Relaxed crystal structures

Nb8Rh (I4/mmm), relaxed in r2SCAN:
{"group": "I4/mmm", "cell": {"a": 9.754, "c": 3.3}, "sites": [["Nb", "8h", 0.3356, 0.3356, 0], ["Nb", "8i", 0.3299, 0, 0], ["Rh", "2a", 0, 0, 0]]}

Nb8Rh (R-3), relaxed in r2SCAN:
{"group": "R-3", "cell": {"a": 7.97, "c": 8.558}, "sites": [["Rh", "3a", 0, 0, 0], ["Nb", "6c", 0, 0, 0.3307], ["Nb", "18f", 0.3331, -0.0001, 0.1117]]}

Nb5In (C2/m), relaxed in r2SCAN:
{"group": "C2/m", "cell": {"a": 9.952, "b": 4.743, "c": 5.764, "beta": 125.05}, "sites": [["In", "2a", 0, 0, 0], ["Nb", "2c", 0, 0, 0.5], ["Nb", "4i", 0.3216, 0, 0.639], ["Nb", "4i", 0.3438, 0, 0.1659]]}

Nb3Pt (Fm-3m), relaxed in r2SCAN:
{"group": "Fm-3m", "cell": {"a": 6.494}, "sites": [["Pt", "4a", 0, 0, 0], ["Nb", "4b", 0.5, 0.5, 0.5], ["Nb", "8c", 0.25, 0.25, 0.25]]}
